Relaxed point defects in Ir2BeGa (Fm-3m)

Each is one defect in a periodic cell, named by the atoms that it adds and removes. Nearby atoms may have rearranged, and its site needn't be the most stable one. Unless it was free, the lattice is the bulk crystal's, which may come from another functional.

One interstitial H atom (Be8Ga8HIr16), relaxed in r2SCAN with the lattice free:
33
Lattice="-5.8558 -0.016 5.8517 0 5.8357 5.8357 -5.8557 0.016 -5.8517" pbc="T T T"
Be -5.853 2.919 -2.938
Ir -7.316 1.46 -1.48
Ir -4.39 1.46 -1.48
Be -5.853 0 -0.02
Be -8.77 2.926 -0.012
Ga -5.853 2.914 -0.024
Be -2.936 2.926 -0.012
Be -5.853 5.662 0.155
Ir -10.248 1.45 1.436
Ir -1.458 1.45 1.436
Ir -7.317 1.456 1.451
Ir -4.389 1.456 1.451
Ir -7.327 4.365 1.451
Ir -4.379 4.365 1.451
Ga -8.807 2.918 2.898
Be -5.853 2.937 2.879
Ga -2.899 2.918 2.898
Be -8.77 5.829 2.89
Ga -5.853 5.841 2.902
Be -2.936 5.829 2.89
Ir -7.383 1.45 4.366
Ir -4.323 1.45 4.366
Ir -10.248 4.38 4.366
Ir -7.317 4.365 4.36
Ir -4.389 4.365 4.36
Ir -1.458 4.38 4.366
H -5.853 0.968 4.848
Ga -5.853 2.942 5.846
Ga -8.769 5.819 5.833
Ga -2.937 5.819 5.833
Ir -7.326 4.362 7.29
Ir -4.38 4.362 7.29
Ga -5.853 5.806 8.709

One interstitial N atom (Be16Ga16Ir32N), relaxed in r2SCAN with the lattice free:
65
Lattice="-5.8466 5.8466 5.8729 -5.8466 -5.8466 5.8729 5.8466 -5.8466 5.8729" pbc="T T T"
Be -0.004 0 0.429
Ga -0.004 0 2.954
Ir -4.362 -4.359 4.395
Ir 4.355 -4.359 4.395
Ir -1.467 -1.463 4.4
Ir 1.459 -1.463 4.4
Ir -1.467 1.463 4.4
Ir -4.362 4.358 4.395
Be -0.004 0 5.819
Ga -2.914 -5.847 5.895
Ga 2.907 -5.847 5.895
Ga -5.85 -2.911 5.895
Be -2.936 -2.933 5.86
Ga -0.004 -2.934 5.855
Be 2.928 -2.933 5.86
Ga -2.938 0 5.855
Ga -5.85 2.91 5.895
Be -2.936 2.932 5.86
Ir -1.462 -4.385 7.336
Ir 1.455 -4.385 7.336
Ir -4.388 -1.459 7.336
Ir -1.488 -1.484 7.315
Ir 1.48 -1.484 7.315
Ir -4.388 1.458 7.336
Ir -1.488 1.483 7.315
Ir -4.375 -4.372 7.35
Ir 4.368 -4.372 7.35
Ir -4.375 4.371 7.35
Ga -0.004 0 8.562
Be -0.004 -2.962 8.742
Be -2.965 0 8.742
Be -2.91 -5.847 8.815
Ga -0.004 -5.847 8.808
Be 2.902 -5.847 8.815
Be -5.85 -2.907 8.815
Ga -2.931 -2.928 8.798
Ga 2.924 -2.928 8.798
Ga -5.85 0 8.808
Be -5.85 2.906 8.815
Ga -2.931 2.927 8.798
Ir -1.465 -7.318 10.269
Ir 1.457 -7.318 10.269
Ir -4.387 -4.384 10.273
Ir -1.465 -4.376 10.269
Ir 1.457 -4.376 10.269
Ir -7.321 -1.461 10.269
Ir -4.38 -1.461 10.269
Ir -1.492 -1.488 10.268
Ir -7.321 1.461 10.269
Ir -4.38 1.461 10.269
N -0.004 0 10.571
Ga -2.916 -5.847 11.728
Be -0.004 -5.847 11.728
Ga -5.85 -2.913 11.728
Be -2.918 -2.915 11.733
Be -5.85 0 11.728
Ir -1.466 -7.306 13.209
Ir -4.367 -4.363 13.188
Ir -1.466 -4.388 13.209
Ir -7.309 -1.463 13.209
Ir -4.392 -1.463 13.209
Ir -1.479 -1.475 13.223
Be -2.889 -5.847 14.615
Be -5.85 -2.885 14.615
Ga -2.923 -2.919 14.671

One interstitial B atom (BBe16Ga16Ir32), relaxed in r2SCAN with the lattice free:
65
Lattice="-5.8495 5.8495 5.8875 -5.8495 -5.8495 5.8875 5.8495 -5.8495 5.8875" pbc="T T T"
Ir -1.474 -1.477 1.49
Ir -1.464 -1.467 4.405
Ga -2.906 -5.843 5.901
Be 0.009 -5.843 5.885
Ga 2.924 -5.843 5.901
Ga -5.84 -2.909 5.901
Be -2.931 -2.934 5.874
Ga 0.009 -2.943 5.855
Be -5.84 0.006 5.885
Ga -2.94 0.006 5.855
Ga -5.84 2.921 5.901
Be -5.84 -5.843 6.486
Ir -1.501 -1.504 7.298
Ir -4.358 -7.326 7.378
Ir -1.453 -7.303 7.35
Ir 1.471 -7.303 7.35
Ir -7.323 -4.361 7.378
Ir -4.358 -4.361 7.378
Ir -1.453 -4.384 7.35
Ir 1.471 -4.384 7.35
Ir -7.3 -1.456 7.35
Ir -4.381 -1.456 7.35
Ir -7.3 1.468 7.35
Ir -4.381 1.468 7.35
Be -2.892 -5.843 8.837
Ga 0.009 -5.843 8.824
Be 2.91 -5.843 8.837
Be 0.009 -2.962 8.77
Ga -8.77 -2.914 8.826
Be -5.84 -2.895 8.837
Ga -2.911 -2.914 8.826
Ga -5.84 0.006 8.824
Be -2.958 0.006 8.77
Ga -8.77 2.926 8.826
Be -5.84 2.907 8.837
Ga -5.84 -5.843 8.88
Ir -4.367 -7.317 10.293
Ir -1.446 -7.325 10.29
Ir 1.464 -7.325 10.29
Ir -7.314 -4.37 10.293
Ir -4.367 -4.37 10.293
Ir -1.446 -4.362 10.29
Ir 1.464 -4.362 10.29
Ir -7.322 -1.449 10.29
Ir -4.359 -1.449 10.29
Ir -1.435 -1.438 10.281
Ir -7.322 1.461 10.29
Ir -4.359 1.461 10.29
Be -5.84 -5.843 11.678
Ga -2.892 -5.843 11.743
Ga -5.84 -2.895 11.743
Be -2.901 -8.783 11.762
Be -8.78 -2.904 11.762
Be -2.901 -2.904 11.762
Ir -4.33 -7.354 13.186
Ir -7.351 -4.333 13.186
Ir -4.33 -4.333 13.186
Ga -5.84 -5.843 14.306
Be -2.873 -5.843 14.657
Ga -8.761 -2.923 14.714
Be -5.84 -2.876 14.657
Ir -4.396 -7.288 16.169
Ir -7.284 -4.399 16.169
Ir -4.396 -4.399 16.169
B -5.84 -5.843 16.338

One interstitial C atom (Be16CGa16Ir32), relaxed in r2SCAN with the lattice free:
65
Lattice="-5.8434 5.8434 5.8816 -5.8434 -5.8434 5.8816 5.8434 -5.8434 5.8816" pbc="T T T"
Ir -1.471 -1.474 1.487
Ir -1.458 -1.461 4.402
Ga -2.917 -5.837 5.894
Ga 2.935 -5.837 5.894
Ga -5.834 -2.92 5.894
Be -2.929 -2.932 5.864
Ga 0.009 -2.932 5.852
Ga -2.929 0.006 5.853
Ga -5.834 2.932 5.894
Be -5.834 -5.837 6.347
Ir -1.449 -4.378 7.339
Ir 1.468 -4.378 7.339
Ir -4.375 -1.452 7.339
Ir -1.476 -1.479 7.306
Ir -4.375 1.464 7.339
Ir -4.355 -7.317 7.368
Ir -7.314 -4.358 7.368
Ir -4.355 -4.358 7.368
Ga -5.834 -5.837 8.842
Be -2.891 -5.837 8.828
Ga 0.009 -5.837 8.815
Be 2.909 -5.837 8.828
Be -5.834 -2.894 8.828
Ga -2.912 -2.915 8.804
Be 0.009 -2.95 8.756
Ga -5.834 0.006 8.815
Be -2.947 0.006 8.756
Be -5.834 2.906 8.828
Ir -4.367 -7.304 10.284
Ir -1.446 -7.313 10.279
Ir 1.464 -7.313 10.279
Ir -7.301 -4.37 10.284
Ir -4.367 -4.37 10.284
Ir -1.446 -4.362 10.279
Ir 1.464 -4.362 10.279
Ir -1.469 -1.472 10.256
Ir -7.31 -1.449 10.279
Ir -4.359 -1.449 10.279
Ir -7.31 1.461 10.279
Ir -4.359 1.461 10.279
Be -2.896 -8.775 11.745
Be -5.834 -5.837 11.702
Ga -2.896 -5.837 11.734
Be 0.009 -5.837 11.741
Be -8.772 -2.899 11.745
Ga -5.834 -2.899 11.734
Be -2.896 -2.899 11.745
Be -5.834 0.006 11.741
Ir -4.35 -7.322 13.187
Ir -1.45 -7.296 13.221
Ir -7.319 -4.353 13.187
Ir -4.35 -4.353 13.187
Ir -1.45 -4.379 13.221
Ir -7.293 -1.454 13.221
Ir -4.376 -1.454 13.221
Ga -5.834 -5.837 14.445
Be -2.878 -5.837 14.638
Be -5.834 -2.881 14.638
Ga -2.913 -8.759 14.686
Ga -8.756 -2.916 14.686
Ga -2.913 -2.916 14.686
Ir -4.357 -7.315 16.138
Ir -7.312 -4.36 16.138
Ir -4.357 -4.36 16.138
C -5.834 -5.837 16.456

One interstitial O atom (Be16Ga16Ir32O), relaxed in r2SCAN with the lattice free:
65
Lattice="5.862 -5.862 -5.8554 5.8619 5.862 5.8554 5.862 -5.8619 5.8552" pbc="T T T"
Be 5.865 -5.849 -5.413
Ga 8.776 -8.761 -2.932
Ga 5.865 -5.849 -2.923
Ga 2.953 -2.938 -2.932
Ga 8.776 -2.938 -2.932
Ir 10.18 -10.165 -1.462
Ir 7.323 -7.308 -1.461
Ir 10.254 -7.297 -1.466
Ir 4.407 -4.391 -1.461
Ir 7.323 -4.391 -1.461
Ir 10.254 -4.402 -1.466
Ir 1.549 -1.534 -1.463
Ir 10.18 -1.534 -1.463
Be 8.786 -8.771 -0.011
Ga 11.727 -8.757 0.014
Be 5.865 -5.85 -0.029
Ga 8.793 -5.849 0.003
Be 2.943 -2.928 -0.011
Ga 5.865 -2.921 0.003
Be 8.786 -2.928 -0.011
Ga 11.727 -2.941 0.013
Ga 2.957 0.012 0.014
Ga 8.772 0.012 0.014
Ir 10.245 -10.23 1.456
Ir 7.352 -7.337 1.466
Ir 10.261 -7.311 1.465
Ir 4.378 -4.363 1.466
Ir 7.352 -4.363 1.466
Ir 10.261 -4.388 1.465
Ir 1.484 -1.469 1.456
Ir 4.403 -1.453 1.465
Ir 7.326 -1.453 1.465
Ir 10.245 -1.469 1.456
Ga 5.865 -5.85 2.711
Be 11.727 -8.772 2.925
Be 8.837 -5.849 2.871
Ga 11.727 -5.849 2.924
Be 5.865 -2.877 2.871
Ga 8.815 -2.899 2.924
Be 11.727 -2.927 2.925
Be 2.942 0.013 2.925
Ga 5.865 0.012 2.925
Be 8.787 0.013 2.925
Ir 10.279 -7.322 4.389
Ir 13.174 -7.322 4.389
Ir 10.279 -4.377 4.389
Ir 13.174 -4.377 4.389
Ir 7.411 -4.303 4.393
Ir 7.337 -1.435 4.389
Ir 10.268 -1.445 4.394
Ir 7.337 1.46 4.389
O 5.865 -5.848 4.73
Be 11.727 -5.849 5.838
Be 8.805 -2.909 5.845
Be 5.865 0.013 5.839
Ga 11.727 -2.916 5.858
Ga 8.798 0.013 5.859
Ir 7.346 -4.368 7.312
Ir 10.265 -4.384 7.32
Ir 13.188 -4.384 7.32
Ir 10.24 -1.475 7.321
Ir 7.33 -1.449 7.32
Ir 7.33 1.474 7.32
Be 11.727 -2.96 8.727
Be 8.754 0.013 8.727
